Relaxed structures: Pm-3m YB6(110) on P-3m1 Zr5Te6(11-20)

6 cells of YB6(110) on 1 of Zr5Te6(11-20), with [1-11] along [0001]; the film is strained by +1.8% and +0.7% in the plane and −0.8% along its normal. The learned potential PET-MAD placed the film on the substrate, for up to three pairs of terminations. DFT then relaxed up to 6 Å on each side of the interface, with the rest of the substrate held and the rest of the film rigid, and the same atoms of each slab alone.

The interface (144 B, 36 Te, 24 Y and 30 Zr atoms), relaxed in r2SCAN+rVV10:
234
Lattice="7.1242 0 0 0 20.387 0 0 0 35.84" pbc="T T F"
Te 5.426 2.258 6.869
Te 1.964 4.543 6.907
Te 5.432 8.988 6.929
Te 1.707 11.396 6.933
Te 5.173 15.84 6.903
Te 1.712 18.128 6.867
Zr 0.003 -0.001 7.554
Zr 3.698 6.737 7.559
Zr 3.43 13.659 7.559
Zr 3.565 10.174 8.732
Te 2.178 1.101 8.95
Zr 0.11 3.09 8.859
Zr 7.026 17.297 8.851
Te 5.821 5.689 8.989
Te 1.655 7.901 8.976
Te 5.463 12.483 8.977
Te 1.305 14.701 8.992
Te 4.955 19.29 8.956
Zr 3.664 3.715 9.082
Zr 3.466 16.67 9.073
Zr 0.002 10.194 9.228
Zr 0.006 0.006 10.599
Zr 3.641 6.59 10.738
Zr 3.49 13.809 10.745
Te 5.396 2.311 11.028
Te 1.617 4.529 11.041
Te 5.141 9.144 11.044
Te 1.987 11.25 11.041
Te 5.512 15.87 11.039
Te 1.742 18.086 11.02
Zr 0.008 7.133 11.246
Zr 7.115 13.256 11.246
Zr 3.568 0.012 11.368
Zr 7.121 10.221 12.811
Zr 3.52 3.24 12.886
Te 2.086 8.125 12.924
Zr 3.6 17.147 12.88
Te 1.473 1.19 12.97
Te 5.278 5.642 12.984
Te 5.016 12.343 13.024
Te 5.658 19.184 12.983
Te 1.9 14.651 13.058
Zr 3.571 0.012 14.616
Zr 0.059 6.98 14.621
Zr 7.089 13.37 14.713
Te 5.356 2.262 14.897
Te 1.74 4.513 14.919
Te 1.771 18.159 14.855
Te 5.279 15.737 15.002
Zr 3.48 6.856 15.089
Te 5.428 9.185 15.084
Te 1.733 11.152 15.106
Zr 0.02 0.025 15.35
Zr 3.756 13.251 15.616
Te 1.715 14.85 16.689
Te 5.441 5.676 16.759
Te 1.991 1.357 16.972
Te 5.189 19.065 16.971
Zr 3.563 10.069 17.108
Te 1.645 7.543 17.167
Zr 6.555 3.119 17.368
Zr 0.036 10.166 17.377
Te 5.967 12.883 17.444
Zr 0.685 17.409 17.393
Zr 2.93 4.096 17.613
Zr 4.278 16.333 17.702
B 3.817 12.11 18.427
B 4.454 2.565 18.623
B 5.2 11.005 18.59
B 2.797 17.949 18.63
B 0.78 4.646 18.681
B 1.936 9.38 18.703
B 6.489 15.897 18.728
B 1.627 19.009 18.748
B 5.634 1.523 18.759
B 6.535 5.429 18.803
B 3.249 8.368 18.809
B 0.756 15.138 18.777
B 3.098 13.089 19.634
Y 3.625 0.083 19.701
B 6.498 0.599 19.782
B 3.249 2.949 19.768
B 1.737 3.92 19.792
B 5.559 6.296 19.818
B 4.145 7.373 19.761
B 0.722 9.755 19.763
B 6.342 10.657 19.766
B 1.708 14.212 19.766
B 5.521 16.618 19.816
B 3.99 17.564 19.791
B 0.739 19.902 19.78
Y 1.347 6.724 20.364
Y 6.099 13.98 20.53
B 4.073 5.859 20.643
B 0.672 11.311 20.613
B 1.656 12.658 20.569
B 3.203 14.598 20.569
B 0.848 1.021 20.664
B 1.828 2.371 20.666
B 3.17 4.48 20.67
B 5.574 7.807 20.67
B 6.5 9.168 20.708
Y 3.623 10.368 20.702
B 4.083 16.008 20.666
B 5.399 18.145 20.693
B 6.386 19.488 20.678
Y 6.038 3.47 20.753
Y 1.238 17.08 20.766
B 6.516 0.612 21.544
B 3.217 2.974 21.524
B 1.758 3.92 21.524
B 4.117 7.353 21.538
B 0.772 9.791 21.507
B 6.429 10.729 21.506
B 3.13 13.094 21.457
B 1.765 14.15 21.509
B 5.482 16.589 21.541
B 4.014 17.515 21.541
B 0.731 19.901 21.542
B 5.491 6.315 21.562
B 3.151 8.07 22.648
B 1.74 9.093 22.646
B 4.085 12.438 22.635
B 0.798 14.862 22.643
B 5.544 1.282 22.668
B 4.14 2.274 22.663
B 0.78 4.634 22.652
B 6.471 5.631 22.663
B 5.502 11.433 22.656
B 6.481 15.882 22.65
B 3.102 18.234 22.669
B 1.702 19.232 22.669
B 4.103 0.745 23.505
Y 1.267 1.69 23.549
B 0.785 6.175 23.51
B 1.716 7.551 23.5
B 3.158 9.579 23.541
B 4.088 10.939 23.543
B 5.523 12.971 23.497
B 6.468 14.336 23.502
Y 5.964 18.799 23.538
B 3.147 19.766 23.508
B 5.543 2.779 23.568
B 6.482 4.133 23.553
Y 3.621 5.166 23.594
Y 5.975 8.468 23.574
Y 1.235 11.991 23.606
Y 3.594 15.324 23.604
B 0.779 16.372 23.551
B 1.705 17.733 23.568
B 5.519 1.263 24.398
B 4.097 2.264 24.395
B 0.77 4.661 24.398
B 6.472 5.662 24.395
B 3.144 8.059 24.398
B 1.722 9.059 24.395
B 5.519 11.456 24.398
B 4.097 12.457 24.395
B 0.77 14.854 24.398
B 6.472 15.855 24.395
B 3.144 18.252 24.398
B 1.722 19.253 24.395
B 6.46 0.561 25.516
B 3.144 2.941 25.526
B 1.711 3.959 25.516
B 5.519 6.339 25.526
B 4.086 7.357 25.516
B 0.77 9.736 25.526
B 6.46 10.755 25.516
B 3.144 13.134 25.526
B 1.711 14.152 25.516
B 5.519 16.532 25.526
B 4.086 17.55 25.516
B 0.77 19.93 25.526
B 1.706 2.427 26.343
B 4.08 5.825 26.343
B 6.455 9.223 26.343
B 1.706 12.621 26.343
B 4.08 16.019 26.343
B 6.455 19.416 26.343
Y 3.777 0.062 26.378
B 0.765 1.063 26.351
Y 6.152 3.46 26.378
B 3.14 4.461 26.351
Y 1.402 6.858 26.378
B 5.515 7.859 26.351
Y 3.777 10.255 26.378
B 0.765 11.257 26.351
Y 6.152 13.653 26.378
B 3.14 14.655 26.351
Y 1.402 17.051 26.378
B 5.515 18.052 26.351
B 6.441 0.563 27.268
B 3.141 2.934 27.274
B 1.692 3.961 27.268
B 5.516 6.331 27.274
B 4.067 7.359 27.268
B 0.766 9.729 27.274
B 6.441 10.757 27.268
B 3.141 13.127 27.274
B 1.692 14.154 27.268
B 5.516 16.525 27.274
B 4.067 17.552 27.268
B 0.766 19.923 27.274
B 5.53 1.209 28.509
B 4.039 2.261 28.514
B 0.78 4.607 28.509
B 6.414 5.659 28.514
B 3.155 8.005 28.509
B 1.665 9.057 28.514
B 5.53 11.403 28.509
B 4.039 12.455 28.514
B 0.78 14.801 28.509
B 6.414 15.852 28.514
B 3.155 18.198 28.509
B 1.665 19.25 28.514
Y 1.191 1.774 28.786
Y 3.566 5.172 28.786
Y 5.941 8.57 28.786
Y 1.191 11.968 28.786
Y 3.566 15.366 28.786
Y 5.941 18.764 28.786
B 4.025 0.675 29.016
B 5.547 2.8 29.007
B 6.4 4.073 29.016
B 0.798 6.198 29.007
B 1.651 7.47 29.016
B 3.172 9.596 29.007
B 4.025 10.868 29.016
B 5.547 12.993 29.007
B 6.4 14.266 29.016
B 0.798 16.391 29.007
B 1.651 17.664 29.016
B 3.172 19.789 29.007

The slab of P-3m1 Zr5Te6(11-20) alone (36 Te and 30 Zr atoms), relaxed in r2SCAN+rVV10:
66
Lattice="7.1242 0 0 0 20.387 0 0 0 24" pbc="T T F"
Te 5.426 2.258 6.788
Te 1.964 4.543 6.826
Te 5.432 8.988 6.848
Te 5.173 15.84 6.822
Te 1.712 18.128 6.786
Te 1.707 11.396 6.852
Zr 0.003 -0.001 7.473
Zr 3.698 6.737 7.479
Zr 3.43 13.659 7.478
Zr 3.565 10.174 8.652
Zr 0.11 3.09 8.778
Zr 7.026 17.297 8.77
Te 2.178 1.101 8.869
Te 5.821 5.689 8.908
Te 1.655 7.901 8.895
Te 5.463 12.483 8.896
Te 1.305 14.701 8.911
Te 4.955 19.29 8.875
Zr 3.664 3.715 9.001
Zr 3.466 16.67 8.992
Zr 0.002 10.194 9.147
Zr 0.006 0.006 10.518
Zr 3.641 6.59 10.657
Zr 3.49 13.809 10.664
Te 5.396 2.311 10.947
Te 1.742 18.086 10.939
Te 1.617 4.529 10.96
Te 5.141 9.144 10.963
Te 1.987 11.25 10.96
Te 5.512 15.87 10.958
Zr 0.008 7.133 11.165
Zr 7.115 13.256 11.166
Zr 3.568 0.012 11.287
Te 1.517 1.167 12.939
Te 5.329 5.673 12.947
Te 2.029 7.996 12.931
Zr 0.006 10.207 12.877
Te 5.089 12.4 12.921
Te 1.764 14.736 12.923
Zr 3.511 3.314 12.979
Zr 3.617 16.989 12.972
Te 5.565 19.239 12.972
Te 5.549 2.228 14.642
Te 5.067 9.066 14.649
Te 2.078 11.345 14.632
Te 1.671 18.235 14.647
Zr 3.558 0.113 14.722
Te 1.528 4.588 14.657
Te 5.641 15.821 14.661
Zr 0.003 7.136 14.81
Zr 7.12 13.245 14.79
Zr 3.567 6.572 15.136
Zr 3.55 13.884 15.085
Zr 7.11 20.375 15.371
Zr 3.605 3.457 16.239
Zr 0.011 10.214 16.178
Zr 3.538 16.904 16.244
Zr 0.022 3.312 16.58
Zr 3.551 10.188 16.617
Zr 0.033 17.142 16.562
Te 5.449 5.566 17.135
Te 1.726 8.022 17.125
Te 5.367 12.381 17.106
Te 1.671 14.829 17.126
Te 1.968 1.241 17.174
Te 5.145 19.145 17.187

The strained slab of Pm-3m YB6(110) alone (144 B and 24 Y atoms), relaxed in r2SCAN+rVV10:
168
Lattice="7.1242 0 0 0 20.387 0 0 0 24" pbc="T T F"
B 5.418 1.317 6.903
B 4.215 2.19 6.902
B 0.668 4.715 6.903
B 6.589 5.588 6.902
B 3.043 8.113 6.903
B 1.84 8.985 6.902
B 5.418 11.511 6.903
B 4.214 12.383 6.902
B 0.668 14.909 6.903
B 6.589 15.781 6.902
B 3.043 18.307 6.903
B 1.839 19.179 6.902
B 6.482 0.541 7.785
B 3.14 2.952 7.784
B 1.732 3.939 7.785
B 5.515 6.35 7.785
B 4.107 7.337 7.785
B 0.765 9.747 7.784
B 6.482 10.734 7.785
B 3.14 13.145 7.785
B 1.732 14.132 7.785
B 5.515 16.543 7.784
B 4.107 17.53 7.785
B 0.765 19.941 7.785
Y 3.627 0.065 8.478
Y 6.002 3.463 8.478
Y 1.254 6.86 8.477
Y 3.628 10.259 8.478
Y 6.003 13.656 8.477
Y 1.253 17.054 8.478
B 0.777 1.062 8.692
B 1.719 2.427 8.691
B 3.151 4.46 8.692
B 4.093 5.824 8.691
B 5.526 7.858 8.692
B 6.469 9.222 8.691
B 0.776 11.255 8.692
B 1.719 12.62 8.691
B 3.152 14.654 8.692
B 4.094 16.018 8.691
B 5.526 18.051 8.692
B 6.468 19.415 8.691
B 6.47 0.549 9.551
B 3.146 2.938 9.552
B 1.721 3.947 9.552
B 5.521 6.336 9.552
B 4.096 7.344 9.551
B 0.772 9.734 9.552
B 6.47 10.742 9.552
B 3.146 13.132 9.552
B 1.721 14.14 9.551
B 5.521 16.529 9.552
B 4.095 17.538 9.552
B 0.771 19.927 9.552
B 5.514 1.237 10.69
B 4.098 2.245 10.691
B 0.765 4.635 10.69
B 6.473 5.643 10.691
B 3.14 8.033 10.69
B 1.723 9.041 10.691
B 5.514 11.431 10.69
B 4.098 12.439 10.691
B 0.765 14.828 10.69
B 6.473 15.836 10.691
B 3.139 18.226 10.69
B 1.723 19.234 10.691
Y 1.222 1.7 11.541
Y 3.596 5.099 11.541
Y 5.972 8.495 11.541
Y 1.222 11.892 11.541
Y 3.597 15.292 11.542
Y 5.971 18.688 11.54
B 4.088 0.725 11.559
B 5.526 2.756 11.564
B 6.463 4.123 11.559
B 0.776 6.154 11.564
B 1.713 7.52 11.558
B 3.151 9.552 11.564
B 4.088 10.918 11.559
B 5.526 12.95 11.564
B 6.463 14.316 11.559
B 0.776 16.348 11.564
B 1.713 17.714 11.559
B 3.151 19.746 11.564
B 5.513 1.241 12.431
B 4.091 2.242 12.428
B 0.764 4.639 12.431
B 6.466 5.64 12.428
B 3.139 8.037 12.431
B 1.716 9.038 12.428
B 5.513 11.435 12.431
B 4.091 12.436 12.428
B 0.764 14.833 12.431
B 6.466 15.834 12.428
B 3.139 18.23 12.431
B 1.716 19.231 12.428
B 6.455 0.539 13.55
B 1.705 3.937 13.55
B 4.08 7.335 13.55
B 6.455 10.733 13.55
B 1.705 14.131 13.55
B 4.08 17.529 13.55
B 3.139 2.919 13.56
B 5.513 6.317 13.56
B 0.764 9.715 13.56
B 3.139 13.113 13.56
B 5.513 16.511 13.56
B 0.764 19.908 13.56
Y 3.771 0.04 14.412
B 0.76 1.042 14.384
B 1.7 2.406 14.376
Y 6.146 3.438 14.412
B 3.134 4.44 14.384
B 4.074 5.804 14.376
Y 1.396 6.836 14.412
B 5.509 7.837 14.384
B 6.449 9.201 14.376
Y 3.771 10.234 14.412
B 0.76 11.235 14.384
B 1.7 12.599 14.376
Y 6.146 13.632 14.412
B 3.134 14.633 14.384
B 4.074 15.997 14.376
Y 1.396 17.03 14.412
B 5.509 18.031 14.384
B 6.449 19.395 14.376
B 6.435 0.541 15.302
B 3.135 2.912 15.307
B 1.686 3.939 15.302
B 5.51 6.31 15.307
B 4.061 7.337 15.302
B 0.76 9.708 15.307
B 6.435 10.735 15.302
B 3.135 13.105 15.307
B 1.686 14.133 15.302
B 5.51 16.503 15.307
B 4.061 17.531 15.302
B 0.76 19.901 15.307
B 5.524 1.188 16.542
B 4.034 2.24 16.547
B 0.774 4.585 16.542
B 6.408 5.637 16.547
B 3.149 7.983 16.542
B 1.659 9.035 16.547
B 5.524 11.381 16.542
B 4.034 12.433 16.547
B 0.774 14.779 16.542
B 6.408 15.831 16.547
B 3.149 18.177 16.542
B 1.659 19.229 16.547
Y 1.185 1.753 16.819
Y 3.56 5.151 16.819
Y 5.935 8.548 16.819
Y 1.185 11.946 16.819
Y 3.56 15.344 16.819
Y 5.935 18.742 16.819
B 4.02 0.653 17.05
B 5.541 2.778 17.04
B 6.394 4.051 17.05
B 0.792 6.176 17.04
B 1.645 7.449 17.05
B 3.167 9.574 17.04
B 4.02 10.847 17.05
B 5.541 12.972 17.04
B 6.394 14.244 17.05
B 0.792 16.37 17.04
B 1.645 17.642 17.05
B 3.167 19.767 17.04

The interface (144 B, 36 Te, 24 Y and 30 Zr atoms), relaxed in r2SCAN+rVV10:
234
Lattice="7.1242 0 0 0 20.387 0 0 0 35.84" pbc="T T F"
Te 5.426 2.258 6.62
Te 1.712 18.128 6.618
Te 1.964 4.543 6.659
Te 5.432 8.988 6.68
Te 1.707 11.396 6.684
Te 5.173 15.84 6.655
Zr 0.003 -0.001 7.305
Zr 3.698 6.737 7.311
Zr 3.43 13.659 7.311
Zr 3.565 10.174 8.484
Zr 0.11 3.09 8.61
Zr 7.026 17.297 8.602
Te 2.178 1.101 8.701
Te 5.821 5.689 8.74
Te 1.655 7.901 8.727
Te 5.463 12.483 8.728
Te 1.305 14.701 8.743
Te 4.955 19.29 8.707
Zr 3.664 3.715 8.833
Zr 3.466 16.67 8.825
Zr 0.002 10.194 8.979
Zr 0.006 0.006 10.351
Zr 3.641 6.59 10.489
Zr 3.49 13.809 10.496
Te 5.396 2.311 10.779
Te 1.617 4.529 10.792
Te 5.141 9.144 10.796
Te 1.987 11.25 10.793
Te 5.512 15.87 10.79
Te 1.742 18.086 10.771
Zr 0.008 7.133 10.998
Zr 7.115 13.256 10.998
Zr 3.568 0.012 11.119
Te 5.515 5.493 12.591
Te 2.095 8.132 12.609
Zr 3.477 3.4 12.707
Zr 7.114 10.158 12.671
Te 5.033 12.286 12.655
Te 1.825 14.746 12.712
Te 1.482 1.175 12.794
Te 5.61 19.202 12.761
Zr 3.602 17.088 12.951
Zr 3.516 6.379 14.321
Zr 0.018 13.227 14.317
Zr 0.047 7.197 14.431
Zr 3.506 20.236 14.445
Te 1.428 4.477 14.628
Te 5.085 9.109 14.669
Te 5.703 15.839 14.659
Te 1.516 18.145 14.724
Te 5.174 2.25 14.757
Te 1.929 11.196 14.777
Zr 3.689 13.735 14.785
Zr 6.995 0.045 15.103
Zr 3.551 16.818 16.126
Te 5.37 5.974 16.445
Zr 3.497 3.693 16.533
Zr 0.092 9.682 16.524
Te 1.62 14.672 16.496
Te 2.144 7.708 16.573
Te 5.597 12.333 16.585
Te 1.518 1.516 16.786
Te 5.091 19.189 16.861
Zr 6.362 3.429 17.24
Zr 3.426 10.398 17.171
Zr 0.206 17.191 17.289
B 4.573 2.561 18.702
B 1.14 8.254 18.938
B 1.974 9.612 18.939
B 1.432 18.51 18.887
Y 6.703 0.286 19.233
B 3.659 1.311 19.161
Y 4.338 6.971 19.2
B 2.282 19.827 19.218
B 7.003 5.967 19.346
Y 6.176 10.875 19.338
B 3.622 11.687 19.258
B 4.524 12.962 19.306
B 6.077 15.106 19.252
Y 1.615 3.791 19.402
B 6.124 4.698 19.381
Y 1.797 14.005 19.391
B 7.014 16.325 19.421
Y 4.348 17.308 19.362
B 4.513 4.158 19.485
B 5.97 3.043 19.639
B 6.891 7.623 19.624
B 3.539 10.013 19.612
B 2.101 11.137 19.62
B 1.434 16.95 19.63
B 4.565 14.555 19.712
B 7.102 17.987 19.678
B 1.283 6.723 19.751
B 6.02 13.526 19.783
B 3.724 20.233 19.885
B 2.259 0.908 19.959
B 3.639 4.865 20.843
B 6.006 8.389 20.847
B 2.245 6.035 20.926
B 4.49 9.353 20.884
B 1.234 11.792 20.913
B 2.276 16.253 20.924
B 1.264 1.601 21.038
B 6.871 2.509 20.964
B 6.938 12.845 20.999
B 3.676 15.18 20.972
B 6.164 18.584 20.957
B 4.699 19.547 20.985
Y 1.726 8.838 21.557
Y 4.101 2.11 21.731
Y 1.865 19.002 21.74
B 2.195 4.478 21.833
B 3.722 6.43 21.768
B 4.616 7.826 21.785
B 5.981 9.901 21.779
B 6.933 11.282 21.836
B 6.985 1.052 21.915
B 1.209 3.136 21.879
B 1.284 13.307 21.877
B 2.221 14.694 21.867
B 3.712 16.691 21.868
B 4.7 18.02 21.868
B 6.099 20.065 21.893
Y 6.584 5.46 22.013
Y 4.08 12.363 21.978
Y 6.507 15.598 21.955
B 3.686 4.927 22.637
B 6.038 8.371 22.626
B 6.932 2.594 22.717
B 2.294 5.985 22.683
B 4.576 9.35 22.651
B 1.285 11.749 22.679
B 6.993 12.768 22.739
B 3.653 15.185 22.722
B 2.245 16.222 22.694
B 6.096 18.55 22.717
B 4.661 19.547 22.716
B 1.251 1.625 22.761
B 2.248 0.907 23.836
B 6.019 3.286 23.844
B 4.605 4.281 23.826
B 1.328 6.685 23.825
B 7.005 7.695 23.796
B 3.668 10.06 23.822
B 2.244 11.07 23.819
B 6.043 13.471 23.846
B 4.607 14.488 23.844
B 1.306 16.88 23.842
B 7.015 17.872 23.845
B 3.672 20.262 23.823
B 3.675 1.407 24.701
B 4.614 2.768 24.704
B 6.05 4.804 24.701
B 6.989 6.166 24.704
B 1.3 8.202 24.701
B 2.24 9.564 24.704
B 3.675 11.6 24.701
B 4.614 12.962 24.704
B 6.05 14.998 24.701
B 6.989 16.36 24.704
B 1.3 18.396 24.701
B 2.24 19.758 24.704
Y 6.548 0.429 24.885
Y 1.799 3.827 24.885
Y 4.174 7.225 24.885
Y 6.548 10.623 24.885
Y 1.799 14.021 24.885
Y 4.174 17.418 24.885
B 2.251 0.895 25.566
B 6.045 3.287 25.566
B 4.625 4.293 25.566
B 1.295 6.685 25.566
B 7 7.691 25.566
B 3.67 10.083 25.566
B 2.251 11.089 25.566
B 6.045 13.48 25.566
B 4.625 14.487 25.566
B 1.295 16.878 25.566
B 7 17.884 25.566
B 3.67 20.276 25.566
B 1.297 1.601 26.685
B 7.013 2.597 26.684
B 3.672 4.998 26.685
B 2.264 5.995 26.684
B 6.046 8.396 26.685
B 4.638 9.393 26.684
B 1.297 11.794 26.685
B 7.013 12.791 26.684
B 3.672 15.192 26.685
B 2.264 16.189 26.684
B 6.046 18.59 26.685
B 4.638 19.587 26.684
B 7.001 1.082 27.551
B 1.307 3.116 27.551
B 2.252 4.48 27.551
B 3.682 6.513 27.551
B 4.627 7.878 27.551
B 6.057 9.911 27.551
B 7.001 11.275 27.551
B 1.307 13.309 27.551
B 2.252 14.673 27.551
B 3.682 16.707 27.551
B 4.627 18.071 27.551
B 6.057 20.105 27.551
Y 4.14 2.113 27.745
Y 6.515 5.511 27.745
Y 1.766 8.908 27.745
Y 4.14 12.306 27.745
Y 6.515 15.704 27.745
Y 1.766 19.102 27.745
B 1.286 1.612 28.468
B 7.024 2.585 28.463
B 3.66 5.01 28.468
B 2.275 5.983 28.463
B 6.035 8.408 28.468
B 4.65 9.381 28.463
B 1.286 11.805 28.468
B 7.024 12.779 28.463
B 3.66 15.203 28.468
B 2.275 16.177 28.463
B 6.035 18.601 28.468
B 4.65 19.575 28.463
B 2.371 0.828 29.316
B 5.939 3.371 29.31
B 4.745 4.226 29.316
B 1.189 6.768 29.31
B 7.12 7.624 29.316
B 3.564 10.166 29.31
B 2.371 11.022 29.316
B 5.939 13.564 29.31
B 4.745 14.419 29.316
B 1.189 16.962 29.31
B 7.12 17.817 29.316
B 3.564 20.36 29.31

The strained slab of Pm-3m YB6(110) alone (144 B and 24 Y atoms), relaxed in r2SCAN+rVV10:
168
Lattice="7.1242 0 0 0 20.387 0 0 0 24" pbc="T T F"
B 5.936 5.074 6.906
B 6.812 6.347 6.925
B 1.217 8.432 6.934
B 2.088 9.708 6.909
B 5.94 15.264 6.907
B 6.816 16.537 6.923
B 1.223 18.622 6.936
B 2.089 19.901 6.909
B 3.553 1.677 6.965
B 4.425 2.944 6.967
B 3.554 11.87 6.965
B 4.428 13.137 6.965
Y 6.322 0.654 7.114
Y 1.665 3.983 7.113
Y 3.992 7.411 7.114
Y 6.332 10.839 7.114
Y 1.659 14.178 7.114
Y 3.977 17.614 7.114
B 3.574 0.069 7.386
B 2.049 1.111 7.39
B 5.945 3.481 7.395
B 4.44 4.548 7.392
B 1.196 6.846 7.41
B 6.826 7.935 7.417
B 3.574 10.261 7.386
B 2.05 11.306 7.39
B 5.946 13.671 7.394
B 4.442 14.741 7.394
B 1.199 17.037 7.408
B 6.829 18.125 7.42
B 1.177 1.775 8.679
B 6.834 2.838 8.683
B 3.567 5.192 8.686
B 2.086 6.215 8.69
B 5.936 8.59 8.687
B 4.457 9.625 8.682
B 1.177 11.968 8.68
B 6.835 13.03 8.683
B 3.568 15.385 8.687
B 2.087 16.407 8.69
B 5.937 18.782 8.687
B 4.457 19.819 8.683
B 6.849 1.304 9.598
Y 4.005 2.345 9.627
B 1.172 3.317 9.586
B 2.119 4.688 9.601
Y 6.409 5.698 9.587
B 3.538 6.724 9.592
B 4.483 8.095 9.595
Y 1.621 9.13 9.592
B 5.906 10.126 9.593
B 6.85 11.497 9.599
Y 4.014 12.54 9.624
B 1.172 13.511 9.587
B 2.12 14.881 9.601
Y 6.397 15.916 9.587
B 3.538 16.918 9.592
B 4.483 18.289 9.595
Y 1.611 19.336 9.591
B 5.906 20.32 9.592
B 1.168 1.798 10.432
B 6.862 2.829 10.435
B 3.551 5.204 10.436
B 2.108 6.219 10.438
B 5.918 8.604 10.436
B 4.477 9.621 10.433
B 1.169 11.992 10.432
B 6.862 13.023 10.434
B 3.552 15.397 10.436
B 2.108 16.412 10.437
B 5.917 18.797 10.436
B 4.477 19.815 10.433
B 3.545 0.12 11.575
B 2.116 1.13 11.576
B 5.927 3.52 11.577
B 4.497 4.53 11.576
B 1.171 6.914 11.575
B 6.868 7.928 11.575
B 3.546 10.313 11.575
B 2.117 11.323 11.576
B 5.927 13.713 11.577
B 4.498 14.724 11.576
B 1.171 17.108 11.575
B 6.868 18.122 11.576
B 3.551 1.645 12.443
B 4.49 3.007 12.446
B 5.925 5.043 12.443
B 6.865 6.404 12.446
B 1.176 8.441 12.443
B 2.115 9.802 12.446
B 3.551 11.838 12.443
B 4.49 13.2 12.446
B 5.925 15.236 12.443
B 6.865 16.598 12.446
B 1.176 18.634 12.443
B 2.115 19.996 12.446
Y 6.424 0.667 12.627
Y 1.675 4.065 12.627
Y 4.05 7.463 12.627
Y 6.424 10.861 12.627
Y 1.675 14.259 12.627
Y 4.05 17.657 12.627
B 3.546 0.127 13.308
B 2.127 1.134 13.308
B 5.92 3.525 13.308
B 4.501 4.531 13.308
B 1.171 6.923 13.308
B 6.876 7.929 13.308
B 3.546 10.321 13.308
B 2.127 11.327 13.308
B 5.92 13.719 13.308
B 4.501 14.725 13.308
B 1.171 17.117 13.308
B 6.876 18.123 13.308
B 1.173 1.839 14.427
B 6.889 2.836 14.425
B 3.547 5.237 14.427
B 2.139 6.233 14.425
B 5.922 8.635 14.427
B 4.514 9.631 14.425
B 1.173 12.032 14.427
B 6.889 13.029 14.425
B 3.547 15.43 14.427
B 2.139 16.427 14.425
B 5.922 18.828 14.427
B 4.514 19.825 14.425
B 6.877 1.32 15.293
B 1.183 3.354 15.292
B 2.128 4.718 15.293
B 3.558 6.752 15.292
B 4.502 8.116 15.293
B 5.933 10.149 15.292
B 6.877 11.514 15.293
B 1.183 13.547 15.292
B 2.128 14.911 15.293
B 3.558 16.945 15.292
B 4.502 18.309 15.293
B 5.933 20.343 15.292
Y 4.016 2.351 15.487
Y 6.391 5.749 15.487
Y 1.642 9.147 15.487
Y 4.016 12.544 15.487
Y 6.391 15.942 15.487
Y 1.642 19.34 15.487
B 1.161 1.85 16.21
B 6.9 2.824 16.205
B 3.536 5.248 16.21
B 2.151 6.221 16.205
B 5.911 8.646 16.21
B 4.526 9.619 16.205
B 1.161 12.043 16.21
B 6.9 13.017 16.205
B 3.536 15.441 16.21
B 2.151 16.415 16.205
B 5.911 18.839 16.21
B 4.526 19.813 16.205
B 3.44 0.211 17.052
B 2.247 1.066 17.058
B 5.815 3.609 17.052
B 4.621 4.464 17.058
B 1.065 7.007 17.052
B 6.996 7.862 17.058
B 3.44 10.405 17.052
B 2.247 11.26 17.058
B 5.815 13.802 17.052
B 4.621 14.658 17.058
B 1.065 17.2 17.052
B 6.996 18.056 17.058
